Relaxed structures: Pm-3m LaPd3(110) on F-43m BAs(110)

2 cells of LaPd3(110) on 3 of BAs(110), with [1-10] along [1-1-2]; the film is strained by −1.1% and −1.1% in the plane and +1.3% along its normal. The learned potential PET-MAD placed the film on the substrate, for up to three pairs of terminations. DFT then relaxed up to 6 Å on each side of the interface, with the rest of the substrate held and the rest of the film rigid, and the same atoms of each slab alone.

The interface (42 As, 42 B, 8 La and 24 Pd atoms), relaxed in r2SCAN+rVV10:
116
Lattice="3.3803 4.7805 0 -6.7606 4.7805 0 0 0 48" pbc="T T F"
As -0.003 1.116 6.867
As -3.384 5.897 6.867
As -0.003 5.897 6.867
B -1.693 2.119 7.394
B -5.073 6.899 7.394
B -1.693 6.899 7.394
As -5.071 3.611 8.709
As -1.69 3.611 8.709
As 1.69 3.611 8.709
B -3.381 4.776 8.693
B -0.001 4.776 8.693
B -3.381 9.556 8.693
As 0.003 1.188 10.395
B -1.688 2.383 10.412
As -3.378 5.969 10.395
As 0.003 5.969 10.395
B -5.068 7.164 10.412
B -1.688 7.164 10.412
B 0 0 12.087
As -5.07 3.585 12.087
As -1.69 3.585 12.087
As 1.69 3.585 12.087
B -3.38 4.78 12.087
B 0 4.78 12.087
As 0 1.195 13.777
B -1.69 2.39 13.777
B 1.69 2.39 13.777
As -3.38 5.976 13.777
As 0 5.976 13.777
B -1.69 7.171 13.777
B 0 0 15.467
As -5.07 3.585 15.467
As -1.69 3.585 15.467
As 1.69 3.585 15.467
B -3.38 4.78 15.467
B 0 4.78 15.467
As 0 1.195 17.157
B -1.69 2.39 17.157
B 1.69 2.39 17.157
As -3.38 5.976 17.157
As 0 5.976 17.157
B -1.69 7.171 17.157
B 0 0 18.848
As -5.07 3.585 18.848
As -1.69 3.585 18.848
As 1.69 3.585 18.848
B -3.38 4.78 18.848
B 0 4.78 18.848
As 0 1.195 20.538
B -1.69 2.39 20.538
B 1.69 2.39 20.538
As -3.38 5.976 20.538
As 0 5.976 20.538
B -1.69 7.171 20.538
B 0 0 22.228
As -5.07 3.585 22.228
As -1.69 3.585 22.228
As 1.69 3.585 22.228
B -3.38 4.78 22.228
B 0 4.78 22.228
As 0 1.195 23.918
B -1.69 2.39 23.918
B 1.69 2.39 23.918
As -3.38 5.976 23.918
As 0 5.976 23.918
B -1.69 7.171 23.918
As -5.074 3.594 25.604
As -1.686 3.59 25.605
As 1.691 3.592 25.602
B -3.384 4.786 25.627
B 0.003 4.779 25.593
B -3.376 9.553 25.6
B -1.667 2.334 27.243
As 0.012 1.177 27.309
B 1.679 2.406 27.281
As -3.395 6.012 27.348
As -0.003 6.008 27.266
B -1.696 7.167 27.256
As -1.636 3.605 28.849
B -3.367 4.634 28.844
B -0.063 4.871 28.94
As 1.569 3.601 28.997
B -6.697 4.745 28.971
As -1.672 8.299 29.02
Pd 0.908 1.711 30.543
Pd -0.598 6.342 30.512
Pd -2.773 3.884 30.937
Pd 2.754 4.387 30.98
La -3.25 6.563 31.929
La -0.012 4.043 32.072
Pd -1.688 1.718 32.194
Pd -5.042 4.226 32.247
Pd 0.895 1.768 33.611
Pd -0.799 6.549 33.581
Pd 2.554 4.103 33.691
Pd -2.498 4.204 33.676
La -1.654 1.762 35.114
La -5.032 4.154 35.131
Pd 0.029 4.157 35.109
Pd -3.335 6.547 35.082
Pd 0.879 1.762 36.602
Pd -2.501 4.152 36.602
Pd 2.577 4.165 36.606
Pd -0.803 6.555 36.606
La 0.036 4.158 38.057
La -3.345 6.548 38.057
Pd -1.652 1.765 38.17
Pd -5.032 4.155 38.17
Pd 0.858 1.729 39.657
Pd -2.523 4.119 39.657
Pd 2.601 4.195 39.663
Pd -0.779 6.585 39.663
Pd 0.037 4.157 40.886
Pd -3.344 6.547 40.886
La -1.647 1.772 41.118
La -5.027 4.162 41.118

The strained slab of Pm-3m LaPd3(110) alone (8 La and 24 Pd atoms), relaxed in r2SCAN+rVV10:
32
Lattice="3.3803 4.7805 0 -6.7606 4.7805 0 0 0 24" pbc="T T F"
Pd 0.823 1.734 6.872
Pd -2.557 4.124 6.872
Pd 2.623 4.28 6.873
Pd -0.757 6.67 6.873
La 0.032 4.202 8.019
La -3.348 6.592 8.019
Pd -1.657 1.811 8.179
Pd -5.038 4.202 8.179
Pd 0.888 1.827 9.658
Pd -2.492 4.217 9.658
Pd 2.556 4.186 9.659
Pd -0.824 6.577 9.659
La -1.659 1.811 11.103
La -5.039 4.201 11.103
Pd 0.032 4.202 11.105
Pd -3.349 6.592 11.105
Pd 0.872 1.805 12.591
Pd -2.508 4.195 12.591
Pd 2.57 4.208 12.595
Pd -0.81 6.598 12.595
La 0.029 4.201 14.046
La -3.351 6.592 14.046
Pd -1.658 1.808 14.159
Pd -5.039 4.199 14.159
Pd 0.851 1.772 15.646
Pd -2.529 4.162 15.646
Pd 2.595 4.238 15.652
Pd -0.786 6.628 15.652
Pd 0.03 4.2 16.875
Pd -3.35 6.59 16.875
La -1.654 1.815 17.107
La -5.034 4.205 17.107

The interface (42 As, 42 B, 8 La and 24 Pd atoms), relaxed in r2SCAN+rVV10:
116
Lattice="3.3803 4.7805 0 -6.7606 4.7805 0 0 0 48" pbc="T T F"
As -0.003 1.116 6.548
As -3.384 5.897 6.548
As -0.003 5.897 6.548
B -1.693 2.119 7.075
B -5.073 6.899 7.075
B -1.693 6.899 7.075
As -5.071 3.611 8.39
As -1.69 3.611 8.39
As 1.69 3.611 8.39
B -3.381 4.776 8.374
B -0.001 4.776 8.374
B -3.381 9.556 8.374
As 0.003 1.188 10.076
B -1.688 2.383 10.092
As -3.378 5.969 10.076
As 0.003 5.969 10.076
B -5.068 7.164 10.092
B -1.688 7.164 10.092
B 0 0 11.768
As -5.07 3.585 11.768
As -1.69 3.585 11.768
As 1.69 3.585 11.768
B -3.38 4.78 11.768
B 0 4.78 11.768
As 0 1.195 13.458
B -1.69 2.39 13.458
B 1.69 2.39 13.458
As -3.38 5.976 13.458
As 0 5.976 13.458
B -1.69 7.171 13.458
B 0 0 15.148
As -5.07 3.585 15.148
As -1.69 3.585 15.148
As 1.69 3.585 15.148
B -3.38 4.78 15.148
B 0 4.78 15.148
As 0 1.195 16.838
B -1.69 2.39 16.838
B 1.69 2.39 16.838
As -3.38 5.976 16.838
As 0 5.976 16.838
B -1.69 7.171 16.838
B 0 0 18.529
As -5.07 3.585 18.529
As -1.69 3.585 18.529
As 1.69 3.585 18.529
B -3.38 4.78 18.529
B 0 4.78 18.529
As 0 1.195 20.219
B -1.69 2.39 20.219
B 1.69 2.39 20.219
As -3.38 5.976 20.219
As 0 5.976 20.219
B -1.69 7.171 20.219
B 0 0 21.909
As -5.07 3.585 21.909
As -1.69 3.585 21.909
As 1.69 3.585 21.909
B -3.38 4.78 21.909
B 0 4.78 21.909
As 0 1.195 23.599
B -1.69 2.39 23.599
B 1.69 2.39 23.599
As -3.38 5.976 23.599
As 0 5.976 23.599
B -1.69 7.171 23.599
As -1.701 3.588 25.28
As 1.68 3.582 25.291
B -3.379 4.776 25.281
B -0.01 4.776 25.291
As -1.689 8.363 25.303
B -3.389 9.542 25.274
B -5.075 7.107 26.919
As -0.037 1.216 26.965
B -1.718 2.415 26.967
As -3.379 5.957 26.987
As -0.013 5.972 27.018
B -1.703 7.171 26.99
B -3.431 9.395 28.428
B 0.04 4.639 28.639
As 1.722 3.443 28.704
As -1.71 3.553 28.727
B -3.412 4.896 28.746
As -1.722 8.353 28.776
Pd 1.001 6.022 29.963
Pd -3.505 6.575 30.196
La 0.352 1.358 31.132
La -3.282 3.699 31.36
Pd 1.799 3.845 31.375
Pd -1.3 5.899 31.408
Pd -2.401 8.475 32.807
Pd -0.644 3.625 32.875
Pd -4.038 6.057 32.891
Pd 1.113 6.111 32.854
Pd 0.224 1.287 34.273
Pd -3.182 3.695 34.332
La -1.465 6.083 34.339
La 1.886 3.696 34.367
Pd -0.632 3.692 35.822
Pd -4.012 6.082 35.822
Pd 1.058 6.082 35.822
Pd -2.322 8.473 35.822
La 0.215 1.304 37.282
La -3.166 3.694 37.282
Pd 1.896 3.681 37.362
Pd -1.484 6.072 37.362
Pd -0.597 3.742 38.829
Pd 1.028 6.039 38.756
Pd -3.977 6.132 38.829
Pd -2.352 8.429 38.756
Pd 0.263 1.372 40.115
Pd -3.117 3.763 40.115
La 1.905 3.692 40.493
La -1.476 6.082 40.493
Pd -2.048 1.689 41.415
Pd -5.428 4.08 41.415

The strained slab of Pm-3m LaPd3(110) alone (8 La and 24 Pd atoms), relaxed in r2SCAN+rVV10:
32
Lattice="3.3803 4.7805 0 -6.7606 4.7805 0 0 0 25.6" pbc="T T F"
Pd -0.437 4.028 7.222
Pd -3.818 6.419 7.222
La 0.153 1.281 8.157
La -3.227 3.671 8.157
Pd 1.899 3.748 8.498
Pd -1.481 6.138 8.498
Pd 1.04 6.119 9.777
Pd -2.34 8.509 9.777
Pd -0.698 3.661 9.861
Pd -4.079 6.051 9.861
Pd 0.161 1.292 11.25
Pd -3.219 3.682 11.25
La 1.857 3.69 11.352
La -1.523 6.08 11.352
Pd -0.678 3.69 12.798
Pd -4.059 6.08 12.798
Pd 1.012 6.08 12.798
Pd -2.368 8.47 12.798
La 0.168 1.301 14.258
La -3.212 3.692 14.258
Pd 1.85 3.679 14.338
Pd -1.53 6.069 14.338
Pd 0.982 6.037 15.732
Pd -2.399 8.427 15.732
Pd -0.643 3.739 15.805
Pd -4.023 6.13 15.805
Pd 0.217 1.37 17.091
Pd -3.164 3.76 17.091
La 1.858 3.689 17.469
La -1.522 6.08 17.469
Pd -2.095 1.687 18.391
Pd -5.475 4.077 18.391

The interface (42 As, 42 B, 8 La and 24 Pd atoms), relaxed in r2SCAN+rVV10:
116
Lattice="3.3803 4.7805 0 -6.7606 4.7805 0 0 0 48" pbc="T T F"
As -0.003 1.116 6.689
As -3.384 5.897 6.689
As -0.003 5.897 6.689
B -1.693 2.119 7.216
B -5.073 6.899 7.216
B -1.693 6.899 7.216
As -5.071 3.611 8.531
As -1.69 3.611 8.531
As 1.69 3.611 8.531
B -3.381 4.776 8.515
B -0.001 4.776 8.515
B -3.381 9.556 8.515
As 0.003 1.188 10.217
B -1.688 2.383 10.234
As -3.378 5.969 10.217
As 0.003 5.969 10.217
B -5.068 7.164 10.234
B -1.688 7.164 10.234
B 0 0 11.909
As -5.07 3.585 11.909
As -1.69 3.585 11.909
As 1.69 3.585 11.909
B -3.38 4.78 11.909
B 0 4.78 11.909
As 0 1.195 13.599
B -1.69 2.39 13.599
B 1.69 2.39 13.599
As -3.38 5.976 13.599
As 0 5.976 13.599
B -1.69 7.171 13.599
B 0 0 15.289
As -5.07 3.585 15.289
As -1.69 3.585 15.289
As 1.69 3.585 15.289
B -3.38 4.78 15.289
B 0 4.78 15.289
As 0 1.195 16.979
B -1.69 2.39 16.979
B 1.69 2.39 16.979
As -3.38 5.976 16.979
As 0 5.976 16.979
B -1.69 7.171 16.979
B 0 0 18.67
As -5.07 3.585 18.67
As -1.69 3.585 18.67
As 1.69 3.585 18.67
B -3.38 4.78 18.67
B 0 4.78 18.67
As 0 1.195 20.36
B -1.69 2.39 20.36
B 1.69 2.39 20.36
As -3.38 5.976 20.36
As 0 5.976 20.36
B -1.69 7.171 20.36
B 0 0 22.05
As -5.07 3.585 22.05
As -1.69 3.585 22.05
As 1.69 3.585 22.05
B -3.38 4.78 22.05
B 0 4.78 22.05
As 0 1.195 23.74
B -1.69 2.39 23.74
B 1.69 2.39 23.74
As -3.38 5.976 23.74
As 0 5.976 23.74
B -1.69 7.171 23.74
As -1.692 3.583 25.432
As 1.691 3.585 25.42
B -3.381 4.762 25.404
B 0 4.774 25.432
As -1.692 8.361 25.44
B -3.383 9.555 25.429
As -0.002 1.212 27.136
B -1.696 2.38 27.097
As -3.383 5.963 27.105
B -5.065 7.135 27.062
B -1.688 7.14 27.099
As -0.005 5.958 27.152
B -3.405 4.612 28.603
B -3.355 9.454 28.68
As 1.703 3.545 28.766
As -1.737 3.514 28.876
B 0.016 4.801 28.872
As -1.684 8.303 28.894
Pd 0.495 6.13 30.514
Pd 3.018 4.543 30.782
La -2.689 5.995 30.873
La 0.137 2.821 31.176
Pd -2.324 3.05 32.69
Pd -5.544 5.368 32.728
Pd -0.654 5.268 32.753
Pd -4.032 7.622 32.852
Pd -3.092 5.344 34.145
La 1.941 5.372 34.075
Pd 0.239 2.96 34.182
La -1.417 7.758 34.152
Pd -2.263 2.961 35.641
Pd -5.656 5.362 35.634
Pd -0.574 5.351 35.639
Pd -3.965 7.757 35.667
Pd 1.955 5.354 37.117
Pd -1.425 7.745 37.117
La 0.264 2.965 37.17
La -3.116 5.355 37.17
Pd -2.293 2.932 38.557
Pd -5.673 5.322 38.557
Pd -0.554 5.392 38.557
Pd -3.934 7.783 38.557
Pd 0.27 2.969 40.06
Pd -3.11 5.359 40.06
La 1.958 5.356 40.262
La -1.422 7.746 40.262
Pd -2.209 3.046 41.341
Pd -0.627 5.282 41.344
Pd -5.59 5.436 41.341
Pd -4.007 7.672 41.344

The strained slab of Pm-3m LaPd3(110) alone (8 La and 24 Pd atoms), relaxed in r2SCAN+rVV10:
32
Lattice="3.3803 4.7805 0 -6.7606 4.7805 0 0 0 24" pbc="T T F"
La 0.255 2.95 6.941
La -3.125 5.34 6.941
Pd 1.944 5.338 7.105
Pd -1.437 7.728 7.105
Pd -2.268 2.966 8.341
Pd -0.604 5.321 8.342
Pd -5.649 5.357 8.341
Pd -3.984 7.711 8.342
Pd 0.253 2.948 9.851
Pd -3.127 5.338 9.851
La 1.944 5.338 9.975
La -1.436 7.728 9.975
Pd -2.273 2.96 11.386
Pd -0.601 5.325 11.386
Pd -5.654 5.35 11.386
Pd -3.981 7.716 11.386
La 0.252 2.947 12.928
La -3.128 5.337 12.928
Pd 1.944 5.337 12.876
Pd -1.437 7.727 12.876
Pd -2.304 2.914 14.316
Pd -5.684 5.304 14.316
Pd -0.565 5.375 14.316
Pd -3.946 7.765 14.316
Pd 0.259 2.951 15.819
Pd -3.121 5.341 15.819
La 1.947 5.338 16.021
La -1.434 7.729 16.021
Pd -2.221 3.028 17.1
Pd -0.638 5.264 17.102
Pd -5.601 5.418 17.1
Pd -4.019 7.655 17.102
